Relaxed structures from a DFT study of these cases:
- isopropanol adsorbed on amorphous HfO2 with 6.7 OH per nm²
- the reaction OH* + iPrOH → OiPr* + H2O (iPrOH = isopropanol) on amorphous HfO2 with 6.7 OH per nm²
- the reaction iPrOH → OiPr* + H* (by O-H scission; iPrOH = isopropanol) on amorphous HfO2 with 6.7 OH per nm²

They can include metastable forms and reference structures, such as a clean host or a free molecule. Learned potentials proposed many of the starting structures, and made any amorphous part.

A slab (C3H22Hf28O64), relaxed in r2SCAN+rVV10 with the first 49 atoms held:
117
Lattice="11.0452 0 0 -0.3012 10.8186 0 0 0 32.5" pbc="T T F"
H 3.936 6.808 6
O 4.146 7.474 6.655
H 0.503 1.544 7.021
H 2.618 3.776 7.006
O 1.034 0.885 7.479
O 1.971 3.436 7.627
H 6.892 8.544 7.691
O 1.544 9.102 7.87
O 9.528 8.735 8.066
Hf 3.057 7.979 8.209
H 4.377 10.627 8.22
O 2.018 6.307 8.3
O 4.565 9.685 8.312
O 6.901 8.256 8.61
Hf -0.088 9.996 8.558
O 10.165 4.413 8.75
Hf 2.333 1.742 8.914
O 4.261 1.958 8.916
Hf 1.026 4.792 8.981
H 6.879 6.044 8.958
O 9.872 0.572 9.287
O 6.962 5.309 9.578
O 7.57 2.533 9.751
Hf 8.725 8.243 9.782
O 1.72 0.124 9.932
Hf 5.617 9.168 10.042
O 1.548 3.061 10.13
Hf 8.717 4.309 10.109
O 3.958 7.954 10.117
Hf 5.618 2.347 10.356
O 9.403 6.454 10.39
O 10.53 9.066 10.431
O 5.564 0.263 10.567
Hf 8.797 1.012 10.78
O 7.66 9.826 10.836
O 0.983 5.385 10.872
O 5.046 4.194 10.951
O 6.887 7.56 10.973
O 9.74 2.813 11.216
Hf 6.206 5.764 11.69
O 1.466 8.172 11.661
Hf 0.732 10.249 11.7
Hf -0.152 6.857 11.828
Hf 0.517 3.438 11.92
O 7.726 4.499 11.956
O 4.279 2.08 12.061
O 6.846 1.814 12.203
Hf 3.387 7.977 12.179
O 5.192 9.052 12.168
O 9.971 0.156 12.243
O 0.988 1.478 12.336
O 4.177 6.114 12.331
O 2.792 10.163 12.546
Hf 5.181 0.301 12.639
O 10.291 5.041 12.589
Hf 4.028 3.999 12.765
O 9.4 8.091 12.797
Hf 7.375 8.718 12.765
O 2.09 3.878 13.159
O 6.735 6.892 13.475
O 6.683 10.468 13.546
Hf 7.481 3.119 13.605
O 5.775 4.244 13.608
O 0.445 9.896 13.723
O 0.389 6.866 13.92
Hf 10.779 1.057 13.968
O 8.85 1.705 14.219
O -0.077 3.153 14.2
O 3.014 8.107 14.248
O 4.386 0.192 14.505
Hf 10.223 5.149 14.573
Hf 10.152 8.582 14.749
Hf 2.236 10.078 14.741
O 8.287 4.67 14.824
H 5.807 4.843 14.929
O 7.949 8.761 14.862
O 3.2 5.205 15.019
O 1.552 1.228 15.071
O 6.556 1.9 15.137
Hf 7.944 0.143 15.237
Hf 1.859 3.317 15.151
O 3.893 2.865 15.299
Hf 7.413 6.69 15.379
Hf 1.924 6.8 15.378
O 9.654 10.51 15.382
O 9.453 6.822 15.622
O 0.738 5.034 15.818
O 5.891 5.279 15.853
O 0.982 8.611 15.863
Hf 4.904 1.299 16.081
H 10.158 2.521 16.447
O 6.092 10.592 16.618
O 3.078 10.663 16.696
H 7.783 2.259 16.801
Hf 4.18 4.658 16.791
O 6.601 7.631 16.947
H 5.988 9.653 16.863
O 8.43 1.586 17.077
O 2.945 6.436 17.178
O 2.334 3.58 17.25
C 9.673 2.265 17.399
H 2.463 10.695 17.433
H 6.018 7.119 17.528
H 10.711 0.396 17.6
O 5.045 2.782 17.614
H 1.675 4.191 17.6
H 8.68 4.177 17.564
H 3.155 6.897 17.995
C 10.541 1.305 18.177
C 9.35 3.54 18.151
H 10.261 4.11 18.345
H 0.462 1.773 18.378
O 4.904 5.503 18.49
H 5.238 2.754 18.552
H 5.67 5.166 18.958
H 10.064 1.049 19.125
H 8.874 3.307 19.107

A slab (C3H22Hf28O64), relaxed in r2SCAN+rVV10 with the first 49 atoms held:
117
Lattice="11.0452 0 0 -0.3012 10.8186 0 0 0 32.5" pbc="T T F"
H 3.936 6.808 6
O 4.146 7.474 6.655
H 0.503 1.544 7.021
H 2.618 3.776 7.006
O 1.034 0.885 7.479
O 1.971 3.436 7.627
H 6.892 8.544 7.691
O 1.544 9.102 7.87
O 9.528 8.735 8.066
Hf 3.057 7.979 8.209
H 4.377 10.627 8.22
O 2.018 6.307 8.3
O 4.565 9.685 8.312
O 6.901 8.256 8.61
Hf -0.088 9.996 8.558
O 10.165 4.413 8.75
Hf 2.333 1.742 8.914
O 4.261 1.958 8.916
Hf 1.026 4.792 8.981
H 6.879 6.044 8.958
O 9.872 0.572 9.287
O 6.962 5.309 9.578
O 7.57 2.533 9.751
Hf 8.725 8.243 9.782
O 1.72 0.124 9.932
Hf 5.617 9.168 10.042
O 1.548 3.061 10.13
Hf 8.717 4.309 10.109
O 3.958 7.954 10.117
Hf 5.618 2.347 10.356
O 9.403 6.454 10.39
O 10.53 9.066 10.431
O 5.564 0.263 10.567
Hf 8.797 1.012 10.78
O 7.66 9.826 10.836
O 0.983 5.385 10.872
O 5.046 4.194 10.951
O 6.887 7.56 10.973
O 9.74 2.813 11.216
Hf 6.206 5.764 11.69
O 1.466 8.172 11.661
Hf 0.732 10.249 11.7
Hf -0.152 6.857 11.828
Hf 0.517 3.438 11.92
O 7.726 4.499 11.956
O 4.279 2.08 12.061
O 6.846 1.814 12.203
Hf 3.387 7.977 12.179
O 5.192 9.052 12.168
O 9.974 0.17 12.251
O 0.999 1.491 12.347
O 4.184 6.123 12.345
Hf 5.152 0.296 12.634
O 10.282 5.045 12.6
O 2.792 10.188 12.551
Hf 7.388 8.7 12.743
Hf 4.041 3.965 12.815
O 9.413 8.106 12.793
O 2.075 3.98 13.144
O 6.768 6.891 13.474
O 6.699 10.467 13.482
Hf 7.495 3.14 13.58
O 5.815 4.304 13.593
O 0.452 9.915 13.73
O 0.388 6.879 13.923
Hf 10.787 1.066 13.985
O 8.861 1.734 14.248
O -0.066 3.159 14.206
O 3.006 8.123 14.247
O 4.463 0.096 14.533
Hf 10.234 5.159 14.583
Hf 10.158 8.615 14.752
O 7.943 8.782 14.841
Hf 2.255 10.098 14.762
O 3.875 2.818 14.932
O 8.306 4.651 14.902
H 5.798 4.927 14.886
Hf 7.899 0.154 15.14
O 1.55 1.237 15.08
O 6.558 1.906 15.051
Hf 1.875 3.329 15.106
O 3.223 5.258 15.066
Hf 7.428 6.747 15.401
Hf 1.913 6.824 15.375
O 9.62 10.534 15.389
O 9.47 6.848 15.619
O 0.759 5.029 15.814
O 5.878 5.375 15.811
O 0.989 8.645 15.865
Hf 4.882 1.433 15.997
H 9.755 2.46 16.737
H 7.932 4.029 16.709
O 3.095 10.797 16.7
O 6.203 10.799 16.689
Hf 4.21 4.835 16.835
O 6.656 7.698 16.967
H 6.072 9.89 17.01
O 2.504 3.512 17.169
O 2.866 6.513 17.224
H 2.767 0.111 17.415
O 5.156 2.991 17.421
H 6.108 3.187 17.605
O 7.667 3.893 17.642
H 1.804 3.97 17.649
H 6.073 7.203 17.567
H 8.678 1.396 17.675
C 9.41 2.206 17.744
H 10.265 4.845 17.711
H 3.043 7.031 18.013
H 10.265 1.832 18.311
C 8.787 3.42 18.41
O 4.968 5.76 18.455
C 9.78 4.543 18.643
H 5.73 5.34 18.866
H 9.279 5.415 19.063
H 10.56 4.224 19.34
H 8.349 3.121 19.367

A slab (C3H22Hf28O64), relaxed in r2SCAN+rVV10 with the first 49 atoms held:
117
Lattice="11.0452 0 0 -0.3012 10.8186 0 0 0 32.5" pbc="T T F"
H 3.936 6.808 6
O 4.146 7.474 6.655
H 0.503 1.544 7.021
H 2.618 3.776 7.006
O 1.034 0.885 7.479
O 1.971 3.436 7.627
H 6.892 8.544 7.691
O 1.544 9.102 7.87
O 9.528 8.735 8.066
Hf 3.057 7.979 8.209
H 4.377 10.627 8.22
O 2.018 6.307 8.3
O 4.565 9.685 8.312
O 6.901 8.256 8.61
Hf -0.088 9.996 8.558
O 10.165 4.413 8.75
Hf 2.333 1.742 8.914
O 4.261 1.958 8.916
Hf 1.026 4.792 8.981
H 6.879 6.044 8.958
O 9.872 0.572 9.287
O 6.962 5.309 9.578
O 7.57 2.533 9.751
Hf 8.725 8.243 9.782
O 1.72 0.124 9.932
Hf 5.617 9.168 10.042
O 1.548 3.061 10.13
Hf 8.717 4.309 10.109
O 3.958 7.954 10.117
Hf 5.618 2.347 10.356
O 9.403 6.454 10.39
O 10.53 9.066 10.431
O 5.564 0.263 10.567
Hf 8.797 1.012 10.78
O 7.66 9.826 10.836
O 0.983 5.385 10.872
O 5.046 4.194 10.951
O 6.887 7.56 10.973
O 9.74 2.813 11.216
Hf 6.206 5.764 11.69
O 1.466 8.172 11.661
Hf 0.732 10.249 11.7
Hf -0.152 6.857 11.828
Hf 0.517 3.438 11.92
O 7.726 4.499 11.956
O 4.279 2.08 12.061
O 6.846 1.814 12.203
Hf 3.387 7.977 12.179
O 5.192 9.052 12.168
O 9.965 0.162 12.248
O 0.987 1.48 12.339
O 4.174 6.113 12.332
O 2.789 10.164 12.541
Hf 5.186 0.302 12.638
O 10.294 5.041 12.59
Hf 4.03 3.994 12.776
O 9.401 8.092 12.8
Hf 7.374 8.717 12.765
O 2.084 3.893 13.159
O 6.734 6.897 13.477
O 6.683 10.465 13.544
Hf 7.481 3.118 13.61
O 5.785 4.262 13.601
O 0.446 9.897 13.722
O 0.392 6.866 13.921
Hf 10.776 1.057 13.971
O -0.083 3.154 14.209
O 3.01 8.11 14.249
O 8.849 1.711 14.255
O 4.388 0.165 14.504
Hf 10.225 5.153 14.573
Hf 2.234 10.074 14.742
O 8.289 4.687 14.807
Hf 10.15 8.588 14.75
H 5.82 4.849 14.911
O 7.946 8.762 14.868
O 3.2 5.229 15.013
O 1.548 1.236 15.076
O 6.533 1.891 15.095
Hf 1.852 3.319 15.14
Hf 7.936 0.145 15.241
O 3.895 2.885 15.216
Hf 7.424 6.694 15.38
Hf 1.918 6.807 15.379
O 9.656 10.51 15.37
O 9.462 6.827 15.627
O 0.739 5.031 15.828
O 5.903 5.276 15.845
O 0.983 8.618 15.866
Hf 4.889 1.329 16.039
H 9.878 2.495 16.429
O 6.072 10.628 16.646
O 3.068 10.69 16.694
Hf 4.188 4.68 16.765
H 5.944 9.694 16.888
O 6.627 7.61 16.972
O 8.498 1.224 17.198
O 2.364 3.578 17.237
O 2.951 6.442 17.179
C 9.506 2.251 17.428
H 8.017 3.805 17.388
H 2.438 10.748 17.417
O 5.028 2.773 17.614
H 1.704 4.196 17.576
H 6.05 7.094 17.555
H 7.717 1.388 17.739
H 10.987 0.748 17.784
C 8.845 3.476 18.022
H 3.157 6.896 18
H 9.564 4.295 18.098
C 10.611 1.651 18.268
H 0.394 2.355 18.372
H 4.809 2.708 18.547
O 4.9 5.491 18.488
H 5.661 5.094 18.918
H 8.472 3.262 19.029
H 10.239 1.395 19.263

A slab (C3H22Hf28O64), relaxed in r2SCAN+rVV10 with the first 49 atoms held:
117
Lattice="11.0452 0 0 -0.3012 10.8186 0 0 0 32.5" pbc="T T F"
H 3.936 6.808 6
O 4.146 7.474 6.655
H 0.503 1.544 7.021
H 2.618 3.776 7.006
O 1.034 0.885 7.479
O 1.971 3.436 7.627
H 6.892 8.544 7.691
O 1.544 9.102 7.87
O 9.528 8.735 8.066
Hf 3.057 7.979 8.209
H 4.377 10.627 8.22
O 2.018 6.307 8.3
O 4.565 9.685 8.312
O 6.901 8.256 8.61
Hf -0.088 9.996 8.558
O 10.165 4.413 8.75
Hf 2.333 1.742 8.914
O 4.261 1.958 8.916
Hf 1.026 4.792 8.981
H 6.879 6.044 8.958
O 9.872 0.572 9.287
O 6.962 5.309 9.578
O 7.57 2.533 9.751
Hf 8.725 8.243 9.782
O 1.72 0.124 9.932
Hf 5.617 9.168 10.042
O 1.548 3.061 10.13
Hf 8.717 4.309 10.109
O 3.958 7.954 10.117
Hf 5.618 2.347 10.356
O 9.403 6.454 10.39
O 10.53 9.066 10.431
O 5.564 0.263 10.567
Hf 8.797 1.012 10.78
O 7.66 9.826 10.836
O 0.983 5.385 10.872
O 5.046 4.194 10.951
O 6.887 7.56 10.973
O 9.74 2.813 11.216
Hf 6.206 5.764 11.69
O 1.466 8.172 11.661
Hf 0.732 10.249 11.7
Hf -0.152 6.857 11.828
Hf 0.517 3.438 11.92
O 7.726 4.499 11.956
O 4.279 2.08 12.061
O 6.846 1.814 12.203
Hf 3.387 7.977 12.179
O 5.192 9.052 12.168
O 9.966 0.174 12.258
O 0.995 1.49 12.347
O 4.184 6.123 12.346
O 2.79 10.187 12.547
Hf 5.149 0.296 12.634
O 10.283 5.045 12.602
Hf 7.389 8.702 12.74
Hf 4.041 3.966 12.818
O 9.414 8.106 12.794
O 2.075 3.979 13.145
O 6.766 6.892 13.473
O 6.699 10.467 13.477
Hf 7.494 3.137 13.577
O 5.817 4.303 13.596
O 0.45 9.916 13.731
O 0.389 6.879 13.924
Hf 10.785 1.068 13.99
O -0.064 3.161 14.207
O 3.007 8.123 14.246
O 8.861 1.74 14.268
O 4.459 0.09 14.531
Hf 10.238 5.159 14.586
Hf 10.159 8.616 14.754
O 7.945 8.785 14.837
Hf 2.252 10.094 14.764
O 3.875 2.816 14.928
O 8.305 4.656 14.893
H 5.812 4.917 14.894
O 6.55 1.897 15.041
Hf 7.895 0.148 15.137
O 1.548 1.237 15.083
Hf 1.876 3.328 15.108
O 3.233 5.258 15.066
Hf 1.919 6.821 15.376
Hf 7.428 6.75 15.396
O 9.619 10.536 15.397
O 9.469 6.849 15.62
O 0.767 5.032 15.812
O 5.896 5.363 15.82
O 0.991 8.644 15.864
Hf 4.877 1.431 15.994
H 7.912 4.011 16.585
O 3.091 10.796 16.699
O 6.197 10.788 16.68
Hf 4.218 4.83 16.836
H 9.276 2.386 17.049
O 6.642 7.704 16.954
H 6.069 9.875 16.995
O 2.52 3.504 17.166
O 2.881 6.517 17.219
H 2.763 0.111 17.414
O 5.178 2.989 17.411
O 7.76 3.714 17.507
H 6.144 3.164 17.554
H 6.072 7.206 17.564
H 1.824 3.946 17.668
H 10.303 4.562 17.761
C 8.885 2.922 17.93
H 3.049 7.028 18.014
H 7.615 1.279 18.534
C 9.971 3.823 18.493
O 4.97 5.752 18.461
H 10.834 3.226 18.801
H 5.703 5.322 18.913
C 8.385 1.926 18.954
H 9.205 1.3 19.31
H 9.592 4.354 19.368
H 7.965 2.459 19.811

A slab (C3H22Hf28O64), relaxed in r2SCAN+rVV10 with the first 49 atoms held:
117
Lattice="11.0452 0 0 -0.3012 10.8186 0 0 0 32.5" pbc="T T F"
H 3.936 6.808 6
O 4.146 7.474 6.655
H 0.503 1.544 7.021
H 2.618 3.776 7.006
O 1.034 0.885 7.479
O 1.971 3.436 7.627
H 6.892 8.544 7.691
O 1.544 9.102 7.87
O 9.528 8.735 8.066
Hf 3.057 7.979 8.209
H 4.377 10.627 8.22
O 2.018 6.307 8.3
O 4.565 9.685 8.312
O 6.901 8.256 8.61
Hf -0.088 9.996 8.558
O 10.165 4.413 8.75
Hf 2.333 1.742 8.914
O 4.261 1.958 8.916
Hf 1.026 4.792 8.981
H 6.879 6.044 8.958
O 9.872 0.572 9.287
O 6.962 5.309 9.578
O 7.57 2.533 9.751
Hf 8.725 8.243 9.782
O 1.72 0.124 9.932
Hf 5.617 9.168 10.042
O 1.548 3.061 10.13
Hf 8.717 4.309 10.109
O 3.958 7.954 10.117
Hf 5.618 2.347 10.356
O 9.403 6.454 10.39
O 10.53 9.066 10.431
O 5.564 0.263 10.567
Hf 8.797 1.012 10.78
O 7.66 9.826 10.836
O 0.983 5.385 10.872
O 5.046 4.194 10.951
O 6.887 7.56 10.973
O 9.74 2.813 11.216
Hf 6.206 5.764 11.69
O 1.466 8.172 11.661
Hf 0.732 10.249 11.7
Hf -0.152 6.857 11.828
Hf 0.517 3.438 11.92
O 7.726 4.499 11.956
O 4.279 2.08 12.061
O 6.846 1.814 12.203
Hf 3.387 7.977 12.179
O 5.192 9.052 12.168
O 9.964 0.162 12.258
O 0.984 1.48 12.341
O 4.174 6.113 12.331
Hf 5.154 0.299 12.636
O 10.296 5.038 12.596
O 2.797 10.179 12.551
Hf 7.385 8.697 12.745
Hf 4.028 4 12.775
O 9.41 8.092 12.795
O 2.085 3.885 13.156
O 6.74 6.887 13.468
O 6.693 10.458 13.489
Hf 7.486 3.131 13.599
O 5.781 4.253 13.604
O 0.454 9.906 13.73
O 0.396 6.868 13.92
Hf 10.792 1.063 13.988
O 8.862 1.723 14.244
O -0.071 3.155 14.229
O 3.019 8.111 14.243
O 4.443 0.141 14.532
Hf 10.23 5.154 14.582
O 8.288 4.697 14.809
Hf 10.164 8.599 14.754
O 7.944 8.767 14.84
Hf 2.255 10.089 14.761
H 5.799 4.886 14.907
O 3.2 5.202 15.016
Hf 7.915 0.135 15.14
O 1.569 1.227 15.073
O 6.57 1.872 15.085
O 3.895 2.853 15.241
Hf 1.864 3.331 15.153
Hf 7.429 6.704 15.382
Hf 1.936 6.802 15.377
O 9.63 10.524 15.396
O 9.47 6.841 15.622
O 0.745 5.043 15.835
O 5.88 5.329 15.828
O 0.996 8.624 15.862
Hf 4.927 1.354 16.078
O 3.118 10.705 16.71
O 6.257 10.728 16.726
H 8.447 2.615 16.75
Hf 4.206 4.677 16.803
O 6.671 7.636 16.98
H 6.148 9.801 17.011
O 2.382 3.565 17.237
O 2.969 6.465 17.167
H 10.116 2.84 17.294
H 2.513 10.774 17.453
C 9.123 2.497 17.601
O 5.116 2.846 17.56
H 1.72 4.136 17.644
H 7.65 4.832 17.615
H 6.105 7.122 17.576
H 9.212 1.438 17.865
H 9.334 5.214 18.029
H 3.17 6.92 17.989
H 5.88 2.905 18.169
C 8.408 4.772 18.402
O 4.916 5.533 18.491
C 8.616 3.321 18.77
H 5.519 5.062 19.072
O 7.327 2.831 19.218
H 8.068 5.356 19.258
H 7.422 1.898 19.438
H 9.313 3.245 19.613

A slab (C3H20Hf28O63), relaxed in r2SCAN+rVV10 with the first 49 atoms held:
114
Lattice="11.0452 0 0 -0.3012 10.8186 0 0 0 32.5" pbc="T T F"
H 3.936 6.808 6
O 4.147 7.473 6.655
H 0.503 1.544 7.021
H 2.618 3.776 7.005
O 1.034 0.885 7.479
O 1.971 3.436 7.627
H 6.892 8.544 7.691
O 1.544 9.102 7.869
O 9.528 8.735 8.066
Hf 3.057 7.979 8.209
H 4.377 10.627 8.22
O 2.018 6.307 8.3
O 4.565 9.685 8.312
O 6.901 8.257 8.61
Hf -0.088 9.996 8.559
O 10.165 4.413 8.75
Hf 2.333 1.742 8.914
O 4.261 1.958 8.916
Hf 1.026 4.792 8.981
H 6.879 6.044 8.958
O 9.872 0.572 9.287
O 6.962 5.309 9.578
O 7.571 2.533 9.751
Hf 8.725 8.243 9.782
O 1.72 0.124 9.932
Hf 5.617 9.168 10.042
O 1.548 3.061 10.13
Hf 8.717 4.309 10.109
O 3.958 7.954 10.117
Hf 5.618 2.347 10.356
O 9.403 6.454 10.389
O 10.53 9.066 10.431
O 5.564 0.263 10.567
Hf 8.797 1.012 10.78
O 7.66 9.826 10.836
O 0.983 5.385 10.872
O 5.046 4.194 10.951
O 6.887 7.56 10.973
O 9.74 2.813 11.216
Hf 6.206 5.764 11.69
O 1.466 8.172 11.661
Hf 0.733 10.249 11.7
Hf -0.152 6.857 11.828
Hf 0.517 3.438 11.92
O 7.726 4.499 11.956
O 4.279 2.079 12.061
O 6.846 1.814 12.203
Hf 3.387 7.977 12.179
O 5.192 9.052 12.168
O 9.969 0.177 12.258
O 0.997 1.488 12.348
O 4.174 6.121 12.337
Hf 5.161 0.299 12.635
O 10.284 5.041 12.587
O 2.791 10.19 12.555
Hf 4.033 3.975 12.8
O 9.405 8.107 12.812
Hf 7.378 8.677 12.758
O 2.073 3.967 13.149
O 6.761 6.874 13.462
O 6.71 10.455 13.486
Hf 7.482 3.146 13.586
O 5.8 4.299 13.588
O 0.447 9.913 13.73
O 0.405 6.865 13.907
Hf 10.787 1.067 13.988
O -0.064 3.156 14.201
O 3.007 8.121 14.249
O 8.858 1.741 14.278
O 4.473 0.07 14.54
Hf 10.246 5.148 14.571
O 8.298 4.705 14.829
Hf 10.157 8.612 14.757
Hf 2.251 10.087 14.76
H 5.718 4.993 14.872
O 7.898 8.738 14.903
O 6.529 1.887 15.006
O 3.876 2.835 14.984
Hf 7.891 0.159 15.141
O 1.554 1.233 15.082
Hf 1.871 3.337 15.121
O 3.211 5.255 15.063
Hf 7.484 6.645 15.394
Hf 1.912 6.81 15.372
O 9.602 10.523 15.384
O 9.517 6.837 15.602
O 0.752 5.029 15.821
O 5.821 5.428 15.792
O 0.982 8.643 15.859
Hf 4.87 1.427 15.984
O 3.103 10.773 16.705
O 6.541 0.104 16.755
Hf 4.194 4.824 16.868
O 2.443 3.556 17.193
O 2.849 6.504 17.235
O 7.101 7.23 17.272
H 6.082 10.126 17.274
H 2.767 0.115 17.407
O 5.046 2.914 17.476
H 1.731 4.066 17.597
H 8.058 9.023 17.58
H 3.016 7.032 18.018
H 5.686 3.035 18.182
H 9.631 7.205 18.153
C 7.691 8.156 18.158
H 5.817 6.202 18.25
O 5.086 5.588 18.442
H 5.707 8.907 18.644
C 8.879 7.531 18.873
C 6.637 8.633 19.153
H 8.543 6.663 19.446
H 9.341 8.244 19.56
H 6.989 9.487 19.733
H 6.382 7.824 19.842
